Relaxed crystal structures

Ca7Ni12VO32 (P1), relaxed in r2SCAN+U:
{"group": "P1", "cell": {"a": 7.583, "b": 10.73, "c": 7.533, "alpha": 101.99, "beta": 80.68, "gamma": 77.64}, "sites": [["V", "1a", 0.1982, 0.2078, 0.3025], ["Ca", "1a", 0.08, 0.2774, 0.9172], ["Ca", "1a", 0.413, 0.7236, 0.5861], ["Ca", "1a", 0.3342, 0.7767, 0.1659], ["Ca", "1a", 0.6741, 0.2205, 0.825], ["Ca", "1a", 0.5846, 0.276, 0.4141], ["Ca", "1a", 0.9166, 0.7248, 0.0855], ["Ca", "1a", 0.8433, 0.7819, 0.655], ["Ni", "1a", 0.006, -0.0006, 0.0002], ["Ni", "1a", 0.1326, 0.0036, 0.625], ["Ni", "1a", 0.8734, 0.0031, 0.3649], ["Ni", "1a", 0.2503, 0.4882, 0.2501], ["Ni", "1a", 0.3719, 0.4972, 0.8753], ["Ni", "1a", 0.1214, 0.4944, 0.6286], ["Ni", "1a", 0.4952, 0.003, 0.4979], ["Ni", "1a", 0.6292, -0.0061, 0.1073], ["Ni", "1a", 0.3853, 0, 0.8735], ["Ni", "1a", 0.7457, 0.5031, 0.7524], ["Ni", "1a", 0.8724, 0.494, 0.3764], ["Ni", "1a", 0.6238, 0.4974, 0.1274], ["O", "1a", 0.9418, 0.4058, 0.5587], ["O", "1a", 0.3061, 0.0987, 0.7058], ["O", "1a", 0.0523, 0.1581, 0.4379], ["O", "1a", 0.2287, 0.3966, 0.7744], ["O", "1a", 0.58, 0.4033, 0.6937], ["O", "1a", 0.6643, 0.1034, 0.5455], ["O", "1a", 0.9535, 0.1029, 0.8335], ["O", "1a", 0.2928, 0.3772, 0.4138], ["O", "1a", 0.2132, 0.9029, 0.8177], ["O", "1a", 0.5446, 0.5947, 0.953], ["O", "1a", 0.2684, 0.596, 0.7278], ["O", "1a", 0.4899, 0.8901, 0.004], ["O", "1a", 0.8657, 0.8908, 0.929], ["O", "1a", 0.9173, 0.6, 0.804], ["O", "1a", 0.1913, 0.5908, 0.0872], ["O", "1a", 0.5552, 0.9034, 0.6598], ["O", "1a", 0.4508, 0.3991, 0.0503], ["O", "1a", 0.7959, 0.0943, 0.1863], ["O", "1a", 0.5343, 0.0977, 0.9624], ["O", "1a", 0.7289, 0.396, 0.2693], ["O", "1a", 0.0892, 0.3752, 0.2068], ["O", "1a", 0.1837, 0.1113, 0.0786], ["O", "1a", 0.4072, 0.1203, 0.3355], ["O", "1a", 0.8028, 0.403, 0.9186], ["O", "1a", 0.6786, 0.9015, 0.293], ["O", "1a", 0.0519, 0.5862, 0.4466], ["O", "1a", 0.7725, 0.5953, 0.2275], ["O", "1a", 0.9834, 0.9098, 0.516], ["O", "1a", 0.333, 0.9037, 0.4426], ["O", "1a", 0.4122, 0.5904, 0.31], ["O", "1a", 0.696, 0.6008, 0.5787], ["O", "1a", 0.059, 0.9031, 0.1675]]}

Ca7Ni12ReO32 (Cm), relaxed in r2SCAN+U:
{"group": "Cm", "cell": {"a": 9.924, "b": 11.517, "c": 10.815, "beta": 109.65}, "sites": [["Ca", "2a", 0, 0, 0], ["Ca", "2a", 0.1817, 0, 0.4385], ["Ca", "2a", 0.521, 0, 0.9996], ["Ca", "4b", 0.0125, 0.2451, 0.4987], ["Ca", "4b", 0.1855, 0.2468, 0.9448], ["Ni", "2a", 0.101, 0, 0.72], ["Ni", "2a", 0.5966, 0, 0.7161], ["Ni", "4b", 0.1031, 0.2496, 0.2189], ["Ni", "4b", 0.3439, 0.1182, 0.2151], ["Ni", "4b", 0.3473, 0.3725, 0.7191], ["Ni", "4b", 0.35, 0.368, 0.2227], ["Ni", "4b", 0.3521, 0.125, 0.72], ["Re", "2a", 0.6854, 0, 0.456], ["O", "2a", 0.3155, 0, 0.8188], ["O", "2a", 0.324, 0, 0.3205], ["O", "2a", 0.367, 0, 0.1122], ["O", "2a", 0.3997, 0, 0.6239], ["O", "2a", 0.7934, 0, 0.8118], ["O", "2a", 0.8169, 0, 0.3812], ["O", "2a", 0.8672, 0, 0.131], ["O", "2a", 0.8708, 0, 0.6135], ["O", "4b", 0.0356, 0.1115, 0.8155], ["O", "4b", 0.0436, 0.1459, 0.3229], ["O", "4b", 0.0488, 0.388, 0.8145], ["O", "4b", 0.0866, 0.3831, 0.3623], ["O", "4b", 0.1372, 0.1448, 0.1115], ["O", "4b", 0.1509, 0.3964, 0.6033], ["O", "4b", 0.1586, 0.3611, 0.1262], ["O", "4b", 0.1601, 0.1119, 0.623], ["O", "4b", 0.3015, 0.2402, 0.3153], ["O", "4b", 0.3306, 0.2492, 0.82], ["O", "4b", 0.3683, 0.2512, 0.6184], ["O", "4b", 0.4092, 0.2345, 0.1236]]}

Ca7Ni12MnO32 (Cm), relaxed in r2SCAN+U:
{"group": "Cm", "cell": {"a": 9.734, "b": 11.436, "c": 10.786, "beta": 109.2}, "sites": [["Ca", "2a", 0, 0, 0], ["Ca", "2a", 0.1696, 0, 0.4469], ["Ca", "2a", 0.5061, 0, 0.9989], ["Ca", "4b", 0.0053, 0.2509, 0.4996], ["Ca", "4b", 0.1709, 0.2486, 0.9459], ["Ni", "2a", 0.0872, 0, 0.7216], ["Ni", "2a", 0.5878, 0, 0.7173], ["Ni", "4b", 0.0874, 0.2499, 0.2255], ["Ni", "4b", 0.334, 0.3757, 0.2265], ["Ni", "4b", 0.3371, 0.374, 0.7185], ["Ni", "4b", 0.3377, 0.1223, 0.2246], ["Ni", "4b", 0.3384, 0.1263, 0.7222], ["Mn", "2a", 0.6636, 0, 0.4383], ["O", "2a", 0.2883, 0, 0.8184], ["O", "2a", 0.3162, 0, 0.3252], ["O", "2a", 0.3562, 0, 0.1208], ["O", "2a", 0.3875, 0, 0.626], ["O", "2a", 0.7863, 0, 0.813], ["O", "2a", 0.805, 0, 0.3297], ["O", "2a", 0.854, 0, 0.1256], ["O", "2a", 0.8849, 0, 0.6215], ["O", "4b", 0.0293, 0.1388, 0.3249], ["O", "4b", 0.0302, 0.1114, 0.8203], ["O", "4b", 0.0344, 0.3882, 0.8188], ["O", "4b", 0.0362, 0.3677, 0.326], ["O", "4b", 0.1415, 0.36, 0.1245], ["O", "4b", 0.1423, 0.1375, 0.1258], ["O", "4b", 0.1439, 0.1121, 0.6242], ["O", "4b", 0.1446, 0.3925, 0.6131], ["O", "4b", 0.2867, 0.2477, 0.3203], ["O", "4b", 0.3177, 0.251, 0.8224], ["O", "4b", 0.3568, 0.2487, 0.6194], ["O", "4b", 0.388, 0.2497, 0.1309]]}

Ca7Ni12MnO32 (Cm), relaxed in HSE06:
{"group": "Cm", "cell": {"a": 9.69, "b": 11.384, "c": 10.802, "beta": 109.14}, "sites": [["Ca", "2a", 0, 0, 0], ["Ca", "2a", 0.1694, 0, 0.447], ["Ca", "2a", 0.5047, 0, 0.999], ["Ca", "4b", 0.0047, 0.251, 0.4999], ["Ca", "4b", 0.1705, 0.2491, 0.9454], ["Ni", "2a", 0.087, 0, 0.722], ["Ni", "2a", 0.5874, 0, 0.718], ["Ni", "4b", 0.0866, 0.25, 0.2252], ["Ni", "4b", 0.334, 0.376, 0.2262], ["Ni", "4b", 0.3367, 0.1225, 0.2243], ["Ni", "4b", 0.3369, 0.374, 0.7191], ["Ni", "4b", 0.3378, 0.1264, 0.7222], ["Mn", "2a", 0.6618, 0, 0.4371], ["O", "2a", 0.287, 0, 0.8172], ["O", "2a", 0.3145, 0, 0.3229], ["O", "2a", 0.356, 0, 0.1227], ["O", "2a", 0.3877, 0, 0.6273], ["O", "2a", 0.7855, 0, 0.8126], ["O", "2a", 0.806, 0, 0.3271], ["O", "2a", 0.8549, 0, 0.127], ["O", "2a", 0.8865, 0, 0.6242], ["O", "4b", 0.0287, 0.1393, 0.3239], ["O", "4b", 0.0298, 0.111, 0.82], ["O", "4b", 0.0332, 0.3887, 0.8185], ["O", "4b", 0.0339, 0.3662, 0.3243], ["O", "4b", 0.1415, 0.36, 0.1254], ["O", "4b", 0.1421, 0.1383, 0.1265], ["O", "4b", 0.1438, 0.1116, 0.625], ["O", "4b", 0.1446, 0.3924, 0.6156], ["O", "4b", 0.2854, 0.2483, 0.3187], ["O", "4b", 0.3164, 0.2509, 0.8208], ["O", "4b", 0.3574, 0.2489, 0.6216], ["O", "4b", 0.3877, 0.2501, 0.1317]]}

Ca7CuNi12O32 (Cm), relaxed in r2SCAN+U:
{"group": "Cm", "cell": {"a": 9.757, "b": 11.402, "c": 10.798, "beta": 109.43}, "sites": [["Ca", "2a", 0, 0, 0], ["Ca", "2a", 0.1649, 0, 0.4463], ["Ca", "2a", 0.5018, 0, 0], ["Ca", "4b", 0.0004, 0.2476, 0.4981], ["Ca", "4b", 0.171, 0.2499, 0.9469], ["Cu", "2a", 0.6114, 0, 0.4504], ["Ni", "2a", 0.0856, 0, 0.7233], ["Ni", "2a", 0.5842, 0, 0.7168], ["Ni", "4b", 0.0871, 0.2537, 0.2258], ["Ni", "4b", 0.3346, 0.1223, 0.2249], ["Ni", "4b", 0.3351, 0.3747, 0.7163], ["Ni", "4b", 0.3354, 0.3766, 0.2254], ["Ni", "4b", 0.3359, 0.1264, 0.7221], ["O", "2a", 0.2869, 0, 0.8193], ["O", "2a", 0.3105, 0, 0.3251], ["O", "2a", 0.3502, 0, 0.1201], ["O", "2a", 0.3843, 0, 0.6259], ["O", "2a", 0.7838, 0, 0.811], ["O", "2a", 0.8124, 0, 0.3266], ["O", "2a", 0.8565, 0, 0.1243], ["O", "2a", 0.8874, 0, 0.6237], ["O", "4b", 0.0273, 0.1123, 0.8205], ["O", "4b", 0.0302, 0.1411, 0.3238], ["O", "4b", 0.0316, 0.3708, 0.329], ["O", "4b", 0.0325, 0.3883, 0.818], ["O", "4b", 0.1394, 0.1404, 0.1257], ["O", "4b", 0.1398, 0.394, 0.6081], ["O", "4b", 0.1416, 0.112, 0.6255], ["O", "4b", 0.1421, 0.3629, 0.1247], ["O", "4b", 0.2859, 0.2495, 0.3195], ["O", "4b", 0.3136, 0.2517, 0.8204], ["O", "4b", 0.3544, 0.248, 0.6188], ["O", "4b", 0.3877, 0.2458, 0.1303]]}

Ca7Ni12MoO32 (P1), relaxed in r2SCAN+U:
{"group": "P1", "cell": {"a": 7.561, "b": 10.751, "c": 7.62, "alpha": 102.97, "beta": 81.27, "gamma": 77.3}, "sites": [["Mo", "1a", 0.1722, 0.225, 0.3266], ["Ca", "1a", 0.0816, 0.2789, 0.9091], ["Ca", "1a", 0.4177, 0.7231, 0.5872], ["Ca", "1a", 0.3247, 0.7789, 0.1736], ["Ca", "1a", 0.6673, 0.2218, 0.8321], ["Ca", "1a", 0.5889, 0.2812, 0.4236], ["Ca", "1a", 0.9074, 0.7219, 0.0832], ["Ca", "1a", 0.8459, 0.7788, 0.6545], ["Ni", "1a", -0.0087, 0.0038, 0.0092], ["Ni", "1a", 0.1285, 0.0026, 0.6325], ["Ni", "1a", 0.8671, 0.0031, 0.3721], ["Ni", "1a", 0.2523, 0.4932, 0.2464], ["Ni", "1a", 0.3718, 0.4999, 0.8777], ["Ni", "1a", 0.1314, 0.495, 0.6216], ["Ni", "1a", 0.4938, 0.0004, 0.5023], ["Ni", "1a", 0.6165, 0.0028, 0.1212], ["Ni", "1a", 0.3855, -0.0046, 0.8767], ["Ni", "1a", 0.75, 0.5005, 0.7515], ["Ni", "1a", 0.8767, 0.4952, 0.3698], ["Ni", "1a", 0.6223, 0.5, 0.1281], ["O", "1a", 0.9786, 0.3886, 0.5194], ["O", "1a", 0.3068, 0.0946, 0.7114], ["O", "1a", 0.0459, 0.1492, 0.4631], ["O", "1a", 0.2338, 0.3949, 0.764], ["O", "1a", 0.579, 0.4035, 0.7002], ["O", "1a", 0.6594, 0.1035, 0.5519], ["O", "1a", 0.9473, 0.1038, 0.8412], ["O", "1a", 0.305, 0.3793, 0.4024], ["O", "1a", 0.2005, 0.9031, 0.8274], ["O", "1a", 0.5332, 0.6004, 0.9678], ["O", "1a", 0.2704, 0.5986, 0.7304], ["O", "1a", 0.4837, 0.895, 0.0201], ["O", "1a", 0.8283, 0.9056, 0.9489], ["O", "1a", 0.9273, 0.5962, 0.7966], ["O", "1a", 0.1856, 0.5935, 0.0887], ["O", "1a", 0.5674, 0.892, 0.6411], ["O", "1a", 0.4498, 0.4029, 0.0485], ["O", "1a", 0.7845, 0.0994, 0.1992], ["O", "1a", 0.5251, 0.1019, 0.9751], ["O", "1a", 0.7321, 0.3957, 0.2669], ["O", "1a", 0.0948, 0.3809, 0.1952], ["O", "1a", 0.1438, 0.1308, 0.1082], ["O", "1a", 0.4063, 0.1211, 0.3318], ["O", "1a", 0.8029, 0.4041, 0.9221], ["O", "1a", 0.6741, 0.905, 0.2912], ["O", "1a", 0.0558, 0.5889, 0.4448], ["O", "1a", 0.7678, 0.5998, 0.2334], ["O", "1a", 0.9804, 0.9082, 0.5185], ["O", "1a", 0.3284, 0.904, 0.4486], ["O", "1a", 0.4108, 0.5941, 0.3116], ["O", "1a", 0.7027, 0.5947, 0.5752], ["O", "1a", 0.0475, 0.9043, 0.1694]]}

Ca7Ni12TiO32 (Cm), relaxed in r2SCAN+U:
{"group": "Cm", "cell": {"a": 9.723, "b": 11.536, "c": 10.74, "beta": 109.23}, "sites": [["Ca", "2a", 0, 0, 0], ["Ca", "2a", 0.1685, 0, 0.4397], ["Ca", "2a", 0.5109, 0, 0.9959], ["Ca", "4b", 0.009, 0.2483, 0.4948], ["Ca", "4b", 0.1773, 0.2503, 0.9427], ["Ni", "2a", 0.0936, 0, 0.7209], ["Ni", "2a", 0.5915, 0, 0.7075], ["Ni", "4b", 0.092, 0.252, 0.2204], ["Ni", "4b", 0.3373, 0.3735, 0.2236], ["Ni", "4b", 0.3395, 0.1208, 0.219], ["Ni", "4b", 0.3435, 0.1259, 0.7167], ["Ni", "4b", 0.3432, 0.3742, 0.7134], ["Ti", "2a", 0.653, 0, 0.4273], ["O", "2a", 0.2953, 0, 0.8141], ["O", "2a", 0.3153, 0, 0.3206], ["O", "2a", 0.355, 0, 0.1138], ["O", "2a", 0.3906, 0, 0.6188], ["O", "2a", 0.7896, 0, 0.8056], ["O", "2a", 0.7938, 0, 0.3626], ["O", "2a", 0.8567, 0, 0.1248], ["O", "2a", 0.8947, 0, 0.6222], ["O", "4b", 0.0342, 0.1423, 0.3213], ["O", "4b", 0.0346, 0.1113, 0.8194], ["O", "4b", 0.0414, 0.3734, 0.3251], ["O", "4b", 0.041, 0.3892, 0.8103], ["O", "4b", 0.1453, 0.14, 0.1219], ["O", "4b", 0.1455, 0.3604, 0.1199], ["O", "4b", 0.1481, 0.1114, 0.6218], ["O", "4b", 0.1502, 0.3953, 0.5974], ["O", "4b", 0.2915, 0.2429, 0.316], ["O", "4b", 0.3219, 0.2506, 0.8159], ["O", "4b", 0.3623, 0.2485, 0.615], ["O", "4b", 0.3962, 0.2363, 0.1206]]}

Ca7Ni12WO32 (P1), relaxed in r2SCAN+U:
{"group": "P1", "cell": {"a": 7.561, "b": 10.753, "c": 7.622, "alpha": 102.98, "beta": 81.26, "gamma": 77.3}, "sites": [["W", "1a", 0.1717, 0.2262, 0.327], ["Ca", "1a", 0.0814, 0.2781, 0.9082], ["Ca", "1a", 0.4175, 0.7235, 0.5873], ["Ca", "1a", 0.3247, 0.7793, 0.1734], ["Ca", "1a", 0.6676, 0.2214, 0.8314], ["Ca", "1a", 0.59, 0.2808, 0.4236], ["Ca", "1a", 0.9075, 0.7224, 0.0833], ["Ca", "1a", 0.8461, 0.7791, 0.6544], ["Ni", "1a", -0.0084, 0.0038, 0.009], ["Ni", "1a", 0.1283, 0.0027, 0.6315], ["Ni", "1a", 0.8677, 0.0033, 0.372], ["Ni", "1a", 0.2527, 0.4931, 0.2462], ["Ni", "1a", 0.3718, 0.4999, 0.8778], ["Ni", "1a", 0.1315, 0.4952, 0.622], ["Ni", "1a", 0.4941, 0, 0.502], ["Ni", "1a", 0.6168, 0.0027, 0.1207], ["Ni", "1a", 0.3855, -0.0048, 0.8763], ["Ni", "1a", 0.75, 0.5005, 0.7513], ["Ni", "1a", 0.8764, 0.4954, 0.3695], ["Ni", "1a", 0.6223, 0.5, 0.1278], ["O", "1a", 0.9792, 0.3879, 0.5182], ["O", "1a", 0.3071, 0.0943, 0.711], ["O", "1a", 0.0447, 0.1486, 0.4644], ["O", "1a", 0.2334, 0.3951, 0.7644], ["O", "1a", 0.5788, 0.4037, 0.7002], ["O", "1a", 0.6593, 0.1033, 0.5516], ["O", "1a", 0.9471, 0.1034, 0.8407], ["O", "1a", 0.3055, 0.378, 0.402], ["O", "1a", 0.2007, 0.9029, 0.8271], ["O", "1a", 0.5331, 0.6004, 0.9678], ["O", "1a", 0.2702, 0.5987, 0.7307], ["O", "1a", 0.4841, 0.8947, 0.0194], ["O", "1a", 0.8285, 0.9057, 0.9486], ["O", "1a", 0.9274, 0.5963, 0.7964], ["O", "1a", 0.1857, 0.5933, 0.0889], ["O", "1a", 0.5679, 0.8918, 0.6405], ["O", "1a", 0.4501, 0.4029, 0.0483], ["O", "1a", 0.7846, 0.0994, 0.1989], ["O", "1a", 0.5248, 0.1021, 0.9752], ["O", "1a", 0.732, 0.3959, 0.2669], ["O", "1a", 0.0957, 0.3796, 0.1947], ["O", "1a", 0.1427, 0.1308, 0.1079], ["O", "1a", 0.4051, 0.1217, 0.3315], ["O", "1a", 0.8029, 0.4043, 0.9219], ["O", "1a", 0.6742, 0.9049, 0.2906], ["O", "1a", 0.0561, 0.5886, 0.4446], ["O", "1a", 0.7677, 0.5999, 0.2333], ["O", "1a", 0.9807, 0.9077, 0.5178], ["O", "1a", 0.3288, 0.9035, 0.4483], ["O", "1a", 0.4108, 0.5939, 0.3115], ["O", "1a", 0.7028, 0.5946, 0.5749], ["O", "1a", 0.0477, 0.9041, 0.169]]}
